Relaxed structures from a DFT study of Mo on Ir's site at the 1/2⟨110⟩ 60° dislocation in Ir (Fm-3m)

They can include metastable forms and reference structures, such as a clean host or a free molecule. Learned potentials proposed many of the starting structures, and made any amorphous part.

The defect in the dipole's cell (Ir629Mo), relaxed in PBEsol with the first 426 atoms held:
630
Lattice="41.2196 0 -0.6772 1.2199 26.5685 0.7014 0 0 8.1259" pbc="T T T"
Ir 24.336 1.26 -0.314
Ir 26.027 3.374 -0.24
Ir 32.51 5.323 -0.163
Ir 27.737 5.492 -0.171
Ir 22.82 5.698 -0.175
Ir 40.429 3.069 -0.131
Ir 37.247 5.254 -0.142
Ir 34.148 7.5 -0.118
Ir 38.822 7.468 -0.115
Ir 29.502 7.641 -0.119
Ir 24.94 7.872 -0.109
Ir 20.484 8.04 -0.073
Ir 35.735 9.694 -0.085
Ir 40.367 9.702 -0.11
Ir 31.114 9.81 -0.072
Ir 26.536 10.019 -0.053
Ir 16.011 7.983 0.024
Ir 21.998 10.23 -0.01
Ir 28.119 12.183 -0.007
Ir 23.564 12.403 0.025
Ir 17.475 10.246 0.074
Ir 19.005 12.484 0.07
Ir 25.146 14.57 0.064
Ir 15.953 14.682 0.139
Ir 20.551 14.695 0.09
Ir 22.118 16.889 0.12
Ir 12.946 10.178 0.213
Ir 14.444 12.432 0.158
Ir 11.351 14.57 0.23
Ir 23.715 19.074 0.159
Ir 11.497 7.925 0.259
Ir 9.859 12.287 0.304
Ir 23.893 25.694 0.313
Ir 8.376 9.992 0.387
Ir 5.27 12.09 0.448
Ir 6.76 14.384 0.36
Ir 2.274 7.549 0.544
Ir 6.922 7.704 0.468
Ir 3.773 9.811 0.503
Ir 2.463 0.949 0.604
Ir 3.997 3.19 0.607
Ir 0.762 5.301 0.563
Ir 5.506 5.436 0.586
Ir 0.671 11.952 0.553
Ir 7.292 1.122 0.678
Ir 8.803 3.365 0.669
Ir 10.305 5.602 0.677
Ir 12.145 1.304 0.775
Ir 17.028 1.386 0.948
Ir 13.699 3.519 0.879
Ir 21.9 1.357 1.022
Ir 18.641 3.585 1.041
Ir 23.597 3.489 1.104
Ir 15.245 5.711 1.092
Ir 34.88 5.274 1.2
Ir 39.614 5.263 1.228
Ir 30.131 5.398 1.186
Ir 25.317 5.599 1.183
Ir 20.22 5.746 1.175
Ir 36.484 7.469 1.239
Ir 41.159 7.496 1.235
Ir 31.819 7.558 1.235
Ir 27.206 7.746 1.238
Ir 18.258 8.008 1.315
Ir 22.705 7.995 1.259
Ir 33.421 9.737 1.276
Ir 38.051 9.682 1.26
Ir 28.818 9.905 1.289
Ir 24.265 10.141 1.319
Ir 19.733 10.259 1.379
Ir 25.842 12.299 1.363
Ir 21.284 12.469 1.398
Ir 22.851 14.649 1.43
Ir 5.482 23.209 1.39
Ir 6.988 25.452 1.382
Ir 13.752 7.978 1.495
Ir 15.216 10.219 1.49
Ir 16.726 12.467 1.462
Ir 13.652 14.636 1.533
Ir 18.251 14.704 1.465
Ir 24.428 16.827 1.468
Ir 15.171 16.891 1.512
Ir 19.802 16.921 1.481
Ir 12.038 19.034 1.535
Ir 16.707 19.131 1.51
Ir 21.382 19.122 1.511
Ir 8.789 21.141 1.481
Ir 13.537 21.285 1.504
Ir 18.272 21.353 1.531
Ir 10.291 23.387 1.456
Ir 15.081 23.522 1.514
Ir 11.82 25.629 1.454
Ir 12.154 12.372 1.579
Ir 9.054 14.484 1.645
Ir 10.546 16.768 1.584
Ir 7.398 18.868 1.626
Ir 23.007 21.306 1.554
Ir 24.653 23.467 1.613
Ir 19.867 23.557 1.579
Ir 16.652 25.742 1.564
Ir 21.483 25.749 1.647
Ir 9.222 7.81 1.74
Ir 10.664 10.097 1.656
Ir 7.565 12.187 1.735
Ir 5.95 16.577 1.71
Ir 6.079 9.893 1.807
Ir 4.466 14.286 1.794
Ir 1.602 3.119 1.934
Ir 3.131 5.362 1.928
Ir 4.603 7.618 1.871
Ir 1.461 9.747 1.895
Ir 2.972 12.011 1.86
Ir 4.875 1.031 1.997
Ir 6.399 3.274 1.99
Ir 7.892 5.521 1.958
Ir 9.719 1.218 2.072
Ir 11.224 3.461 2.081
Ir 14.583 1.353 2.225
Ir 19.468 1.397 2.347
Ir 16.165 3.555 2.34
Ir 12.782 5.647 2.277
Ir 24.336 1.26 2.395
Ir 21.138 3.581 2.435
Ir 26.027 3.374 2.469
Ir 32.51 5.323 2.546
Ir 27.737 5.492 2.538
Ir 17.706 5.741 2.507
Ir 22.82 5.698 2.534
Ir 40.429 3.069 2.577
Ir 37.247 5.254 2.567
Ir 34.148 7.5 2.59
Ir 38.822 7.468 2.594
Ir 29.502 7.641 2.589
Ir 24.94 7.872 2.6
Ir 20.484 8.04 2.636
Ir 35.735 9.694 2.624
Ir 40.367 9.702 2.598
Ir 31.114 9.81 2.636
Ir 16.011 7.983 2.732
Ir 26.536 10.019 2.656
Ir 21.998 10.23 2.698
Ir 28.119 12.183 2.702
Ir 23.564 12.403 2.733
Ir 4.559 25.355 2.693
Ir 17.475 10.246 2.783
Ir 19.005 12.484 2.778
Ir 25.146 14.57 2.772
Ir 15.953 14.682 2.848
Ir 20.551 14.695 2.799
Ir 17.486 16.921 2.847
Ir 22.118 16.889 2.828
Ir 6.395 21.055 2.807
Ir 11.166 21.22 2.848
Ir 7.888 23.301 2.78
Ir 12.688 23.464 2.837
Ir 9.407 25.544 2.772
Ir 12.946 10.178 2.922
Ir 14.444 12.432 2.867
Ir 11.351 14.57 2.938
Ir 12.857 16.839 2.896
Ir 9.711 18.96 2.923
Ir 14.371 19.093 2.871
Ir 19.045 19.142 2.863
Ir 23.715 19.074 2.867
Ir 15.905 21.333 2.87
Ir 20.639 21.343 2.898
Ir 17.475 23.554 2.904
Ir 14.233 25.7 2.857
Ir 11.497 7.925 2.968
Ir 9.859 12.287 3.013
Ir 8.244 16.68 2.993
Ir 22.258 23.529 2.953
Ir 23.893 25.694 3.022
Ir 19.07 25.762 2.969
Ir 8.376 9.992 3.096
Ir 6.76 14.384 3.069
Ir 5.106 18.754 3.079
Ir 6.922 7.704 3.177
Ir 3.773 9.811 3.212
Ir 5.27 12.09 3.156
Ir 2.463 0.949 3.312
Ir 3.997 3.19 3.316
Ir 0.762 5.301 3.272
Ir 5.506 5.436 3.295
Ir 2.274 7.549 3.253
Ir 0.671 11.952 3.262
Ir 7.292 1.122 3.386
Ir 8.803 3.365 3.377
Ir 10.305 5.602 3.386
Ir 12.145 1.304 3.484
Ir 13.699 3.519 3.587
Ir 17.028 1.386 3.657
Ir 21.9 1.357 3.731
Ir 18.641 3.585 3.749
Ir 23.597 3.489 3.813
Ir 15.245 5.711 3.801
Ir 34.88 5.274 3.908
Ir 39.614 5.263 3.937
Ir 30.131 5.398 3.894
Ir 25.317 5.599 3.892
Ir 20.22 5.746 3.883
Ir 36.484 7.469 3.947
Ir 41.159 7.496 3.944
Ir 31.819 7.558 3.943
Ir 27.206 7.746 3.947
Ir 18.258 8.008 4.023
Ir 22.705 7.995 3.968
Ir 33.421 9.737 3.985
Ir 38.051 9.682 3.968
Ir 28.818 9.905 3.998
Ir 24.265 10.141 4.028
Ir 19.733 10.259 4.088
Ir 25.842 12.299 4.071
Ir 21.284 12.469 4.106
Ir 22.851 14.649 4.139
Ir 5.482 23.209 4.098
Ir 6.988 25.452 4.091
Ir 13.752 7.978 4.203
Ir 15.216 10.219 4.199
Ir 16.726 12.467 4.17
Ir 13.652 14.636 4.241
Ir 18.251 14.704 4.174
Ir 24.428 16.827 4.177
Ir 15.171 16.891 4.221
Ir 19.802 16.921 4.19
Ir 12.038 19.034 4.244
Ir 16.707 19.132 4.218
Ir 21.382 19.122 4.219
Ir 8.789 21.141 4.19
Ir 13.537 21.285 4.213
Ir 18.272 21.353 4.239
Ir 10.291 23.387 4.164
Ir 15.081 23.522 4.222
Ir 11.82 25.629 4.163
Ir 12.154 12.372 4.288
Ir 10.546 16.768 4.292
Ir 7.398 18.868 4.335
Ir 23.007 21.306 4.263
Ir 24.653 23.467 4.322
Ir 19.867 23.557 4.287
Ir 16.652 25.742 4.273
Ir 9.222 7.81 4.449
Ir 10.664 10.097 4.365
Ir 7.565 12.187 4.444
Ir 9.054 14.484 4.353
Ir 5.95 16.577 4.419
Ir 21.483 25.749 4.355
Ir 6.079 9.893 4.516
Ir 4.466 14.286 4.503
Ir 1.602 3.119 4.642
Ir 3.131 5.362 4.637
Ir 4.603 7.618 4.579
Ir 1.461 9.747 4.604
Ir 2.972 12.011 4.569
Ir 4.875 1.031 4.705
Ir 6.399 3.274 4.699
Ir 7.892 5.521 4.667
Ir 9.719 1.218 4.78
Ir 11.224 3.461 4.79
Ir 14.583 1.353 4.933
Ir 16.165 3.555 5.048
Ir 12.782 5.647 4.985
Ir 24.336 1.26 5.103
Ir 19.468 1.397 5.056
Ir 21.138 3.581 5.144
Ir 26.027 3.374 5.178
Ir 27.737 5.492 5.246
Ir 17.706 5.741 5.216
Ir 22.82 5.698 5.243
Ir 40.429 3.069 5.286
Ir 32.51 5.323 5.254
Ir 37.247 5.254 5.275
Ir 34.148 7.5 5.299
Ir 38.822 7.468 5.302
Ir 29.502 7.641 5.298
Ir 24.94 7.872 5.308
Ir 20.484 8.04 5.344
Ir 35.735 9.694 5.333
Ir 40.367 9.702 5.307
Ir 31.114 9.81 5.345
Ir 16.011 7.983 5.441
Ir 26.536 10.019 5.365
Ir 21.998 10.23 5.407
Ir 28.119 12.183 5.411
Ir 23.564 12.403 5.442
Ir 4.559 25.355 5.402
Ir 17.475 10.246 5.492
Ir 19.005 12.484 5.487
Ir 25.146 14.57 5.481
Ir 20.551 14.695 5.508
Ir 22.118 16.889 5.537
Ir 6.395 21.055 5.516
Ir 7.888 23.301 5.489
Ir 12.688 23.464 5.546
Ir 9.407 25.544 5.481
Ir 12.946 10.178 5.63
Ir 14.444 12.432 5.576
Ir 11.351 14.57 5.647
Ir 15.953 14.682 5.556
Ir 12.857 16.839 5.605
Ir 17.486 16.921 5.556
Ir 9.711 18.96 5.631
Ir 14.371 19.093 5.58
Ir 19.045 19.142 5.572
Ir 23.715 19.074 5.576
Ir 11.166 21.22 5.557
Ir 15.905 21.333 5.579
Ir 20.639 21.343 5.607
Ir 17.475 23.554 5.613
Ir 14.233 25.7 5.565
Ir 11.497 7.925 5.676
Ir 9.859 12.287 5.722
Ir 8.244 16.68 5.702
Ir 22.258 23.529 5.662
Ir 23.893 25.694 5.73
Ir 19.07 25.762 5.678
Ir 8.376 9.992 5.804
Ir 6.76 14.384 5.778
Ir 5.106 18.754 5.788
Ir 6.922 7.704 5.885
Ir 3.773 9.811 5.921
Ir 5.27 12.09 5.865
Ir 2.463 0.949 6.021
Ir 3.997 3.19 6.024
Ir 0.762 5.301 5.981
Ir 5.506 5.436 6.003
Ir 2.274 7.549 5.961
Ir 0.671 11.952 5.971
Ir 7.292 1.122 6.095
Ir 8.803 3.365 6.086
Ir 10.305 5.602 6.094
Ir 12.145 1.304 6.192
Ir 13.699 3.519 6.296
Ir 17.028 1.386 6.366
Ir 21.9 1.357 6.439
Ir 23.597 3.489 6.521
Ir 18.641 3.585 6.458
Ir 15.245 5.711 6.509
Ir 34.88 5.274 6.617
Ir 39.614 5.263 6.645
Ir 30.131 5.398 6.603
Ir 25.317 5.599 6.6
Ir 20.22 5.746 6.592
Ir 36.484 7.469 6.656
Ir 41.159 7.496 6.652
Ir 31.819 7.558 6.652
Ir 27.206 7.746 6.655
Ir 18.258 8.008 6.732
Ir 22.705 7.995 6.677
Ir 33.421 9.737 6.694
Ir 38.051 9.682 6.677
Ir 28.818 9.905 6.707
Ir 24.265 10.141 6.737
Ir 19.733 10.259 6.796
Ir 25.842 12.299 6.78
Ir 21.284 12.469 6.815
Ir 22.851 14.649 6.848
Ir 5.482 23.209 6.807
Ir 6.988 25.452 6.799
Ir 13.752 7.978 6.912
Ir 15.216 10.219 6.908
Ir 16.726 12.467 6.879
Ir 18.251 14.704 6.882
Ir 24.428 16.827 6.886
Ir 15.171 16.891 6.929
Ir 19.802 16.921 6.899
Ir 16.707 19.132 6.927
Ir 21.382 19.122 6.928
Ir 8.789 21.141 6.899
Ir 13.537 21.285 6.922
Ir 18.272 21.353 6.948
Ir 10.291 23.387 6.873
Ir 15.081 23.522 6.931
Ir 11.82 25.629 6.871
Ir 12.154 12.372 6.997
Ir 13.652 14.636 6.95
Ir 10.546 16.768 7.001
Ir 7.398 18.868 7.043
Ir 12.038 19.034 6.952
Ir 23.007 21.306 6.971
Ir 24.653 23.467 7.03
Ir 19.867 23.557 6.996
Ir 16.652 25.742 6.982
Ir 10.664 10.097 7.074
Ir 9.054 14.484 7.062
Ir 5.95 16.577 7.128
Ir 21.483 25.749 7.064
Ir 9.222 7.81 7.158
Ir 6.079 9.893 7.224
Ir 7.565 12.187 7.153
Ir 4.466 14.286 7.211
Ir 3.131 5.362 7.346
Ir 4.603 7.618 7.288
Ir 1.461 9.747 7.313
Ir 2.972 12.011 7.277
Ir 4.875 1.031 7.414
Ir 1.602 3.119 7.351
Ir 6.399 3.274 7.407
Ir 7.892 5.521 7.376
Ir 9.719 1.218 7.489
Ir 11.224 3.461 7.498
Ir 14.583 1.353 7.642
Ir 12.782 5.647 7.694
Ir 19.468 1.397 7.765
Ir 16.165 3.555 7.757
Ir 21.138 3.581 7.852
Ir 17.706 5.741 7.925
Ir 4.559 25.355 8.11
Ir 6.395 21.055 8.225
Ir 7.888 23.301 8.198
Ir 9.407 25.544 8.19
Ir 12.857 16.839 8.313
Ir 17.486 16.921 8.265
Ir 9.711 18.96 8.34
Ir 14.371 19.093 8.289
Ir 19.045 19.142 8.28
Ir 11.166 21.22 8.266
Ir 15.905 21.333 8.287
Ir 20.639 21.343 8.316
Ir 12.688 23.464 8.254
Ir 17.475 23.554 8.321
Ir 14.233 25.7 8.274
Ir 8.244 16.68 8.411
Ir 22.258 23.529 8.371
Ir 19.07 25.762 8.387
Ir 5.106 18.754 8.497
Ir 34.022 0.871 -0.261
Ir 29.193 1.037 -0.291
Ir 38.853 0.857 -0.188
Ir 35.644 3.057 -0.192
Ir 30.855 3.17 -0.223
Ir 37.292 11.901 -0.064
Ir 38.823 14.135 -0.054
Ir 40.335 16.382 -0.076
Ir 41.8 18.627 -0.057
Ir 32.692 11.983 -0.032
Ir 34.264 14.156 0.003
Ir 29.708 14.349 0.037
Ir 35.82 16.356 0.026
Ir 31.285 16.506 0.081
Ir 26.727 16.74 0.108
Ir 37.283 18.63 0.1
Ir 32.864 18.65 0.142
Ir 28.341 18.902 0.158
Mo 35.277 20.831 0.213
Ir 30.195 21.047 0.211
Ir 25.382 21.24 0.206
Ir 40.236 20.884 0.275
Ir 36.801 22.997 0.33
Ir 31.913 23.15 0.284
Ir 27.057 23.379 0.269
Ir 28.734 25.496 0.338
Ir 3.663 16.477 0.445
Ir 38.496 25.235 0.435
Ir 33.604 25.274 0.368
Ir 2.171 14.211 0.516
Ir 41.777 23.071 0.472
Ir 36.432 0.847 1.122
Ir 31.611 0.942 1.073
Ir 26.767 1.149 1.052
Ir 33.252 3.098 1.143
Ir 28.448 3.264 1.122
Ir 38.035 3.05 1.188
Ir 34.992 11.923 1.308
Ir 39.59 11.914 1.265
Ir 30.4 12.071 1.334
Ir 36.545 14.124 1.331
Ir 41.102 14.162 1.254
Ir 38.075 16.366 1.335
Ir 3.974 20.986 1.341
Ir 2.13 25.279 1.273
Ir 31.983 14.234 1.375
Ir 27.43 14.466 1.406
Ir 33.554 16.395 1.412
Ir 39.537 18.626 1.401
Ir 29.013 16.631 1.452
Ir 35.066 18.567 1.498
Ir 30.617 18.785 1.508
Ir 26.036 19 1.513
Ir 32.668 20.937 1.568
Ir 37.758 20.867 1.586
Ir 27.771 21.152 1.562
Ir 34.359 23.025 1.644
Ir 29.479 23.271 1.629
Ir 39.316 23.034 1.741
Ir 36.032 25.217 1.744
Ir 31.168 25.38 1.704
Ir 26.31 25.604 1.682
Ir 0.052 0.888 1.906
Ir 1.383 16.41 1.884
Ir 2.837 18.653 1.85
Ir 40.911 25.239 1.852
Ir 34.022 0.874 2.447
Ir 29.19 1.039 2.416
Ir 1.488 20.937 2.433
Ir 38.85 0.855 2.521
Ir 35.644 3.058 2.517
Ir 30.857 3.166 2.487
Ir 37.292 11.902 2.645
Ir 40.337 16.381 2.632
Ir 41.802 18.623 2.648
Ir 32.692 11.98 2.676
Ir 38.823 14.135 2.654
Ir 34.263 14.151 2.712
Ir 29.708 14.349 2.745
Ir 35.824 16.33 2.739
Ir 3.051 23.118 2.665
Ir 31.285 16.506 2.79
Ir 26.726 16.74 2.816
Ir 37.297 18.584 2.803
Ir 32.854 18.643 2.851
Ir 28.338 18.901 2.865
Ir 35.251 20.862 2.895
Ir 30.158 21.046 2.926
Ir 25.383 21.24 2.916
Ir 40.277 20.885 2.995
Ir 36.839 23.017 3.048
Ir 31.909 23.149 2.993
Ir 27.058 23.38 2.977
Ir 28.734 25.496 3.046
Ir 38.466 25.213 3.137
Ir 33.591 25.292 3.085
Ir 2.171 14.211 3.224
Ir 3.663 16.477 3.153
Ir 41.797 23.077 3.185
Ir 36.432 0.846 3.83
Ir 31.61 0.94 3.785
Ir 26.767 1.149 3.761
Ir 28.446 3.264 3.831
Ir 38.035 3.049 3.897
Ir 33.252 3.098 3.852
Ir 34.991 11.922 4.017
Ir 39.59 11.917 3.974
Ir 30.4 12.072 4.043
Ir 36.547 14.119 4.042
Ir 41.103 14.162 3.963
Ir 38.083 16.359 4.046
Ir 3.97 20.986 4.049
Ir 2.137 25.282 3.981
Ir 31.984 14.235 4.084
Ir 27.43 14.465 4.114
Ir 33.555 16.398 4.121
Ir 39.543 18.624 4.108
Ir 29.012 16.631 4.16
Ir 35.077 18.576 4.191
Ir 30.614 18.786 4.217
Ir 26.034 18.999 4.222
Ir 32.641 20.932 4.277
Ir 37.795 20.858 4.29
Ir 27.765 21.152 4.273
Ir 29.472 23.274 4.339
Ir 34.344 23.042 4.362
Ir 31.162 25.381 4.413
Ir 26.31 25.604 4.391
Ir 39.325 23.041 4.452
Ir 36.025 25.217 4.451
Ir 0.051 0.889 4.614
Ir 1.384 16.41 4.593
Ir 2.838 18.652 4.559
Ir 40.914 25.242 4.558
Ir 29.19 1.039 5.127
Ir 1.502 20.937 5.148
Ir 34.022 0.873 5.158
Ir 38.851 0.856 5.228
Ir 35.644 3.058 5.225
Ir 30.856 3.167 5.193
Ir 40.338 16.381 5.343
Ir 37.292 11.902 5.353
Ir 32.692 11.981 5.385
Ir 38.823 14.134 5.364
Ir 34.263 14.152 5.421
Ir 35.825 16.337 5.435
Ir 41.803 18.622 5.36
Ir 3.049 23.122 5.374
Ir 29.708 14.349 5.454
Ir 31.285 16.506 5.499
Ir 26.726 16.74 5.525
Ir 37.298 18.587 5.512
Ir 32.854 18.643 5.56
Ir 28.338 18.902 5.577
Ir 30.157 21.045 5.622
Ir 25.384 21.24 5.623
Ir 35.251 20.876 5.666
Ir 40.275 20.882 5.684
Ir 36.841 23.025 5.747
Ir 31.906 23.148 5.702
Ir 27.057 23.38 5.687
Ir 38.468 25.216 5.849
Ir 33.588 25.291 5.778
Ir 28.734 25.496 5.756
Ir 2.171 14.211 5.933
Ir 3.663 16.477 5.862
Ir 41.789 23.078 5.891
Ir 36.432 0.846 6.538
Ir 31.611 0.94 6.496
Ir 26.767 1.149 6.47
Ir 28.448 3.264 6.54
Ir 38.035 3.049 6.605
Ir 33.252 3.097 6.562
Ir 34.992 11.923 6.726
Ir 39.59 11.914 6.683
Ir 41.102 14.162 6.672
Ir 2.136 25.282 6.691
Ir 30.4 12.071 6.751
Ir 36.545 14.123 6.752
Ir 31.983 14.234 6.793
Ir 27.43 14.466 6.823
Ir 33.554 16.396 6.831
Ir 38.078 16.363 6.756
Ir 39.536 18.635 6.823
Ir 3.965 20.987 6.755
Ir 29.013 16.632 6.869
Ir 35.071 18.561 6.876
Ir 30.618 18.786 6.925
Ir 26.035 19 6.931
Ir 32.671 20.94 6.986
Ir 37.761 20.877 7
Ir 27.77 21.152 6.984
Ir 29.477 23.27 7.049
Ir 34.367 23.027 7.088
Ir 31.167 25.38 7.121
Ir 26.31 25.604 7.1
Ir 39.319 23.042 7.162
Ir 36.034 25.219 7.162
Ir 0.053 0.889 7.322
Ir 1.383 16.411 7.304
Ir 2.837 18.653 7.269
Ir 40.915 25.242 7.266
Ir 1.482 20.938 7.853
Ir 3.046 23.117 8.084
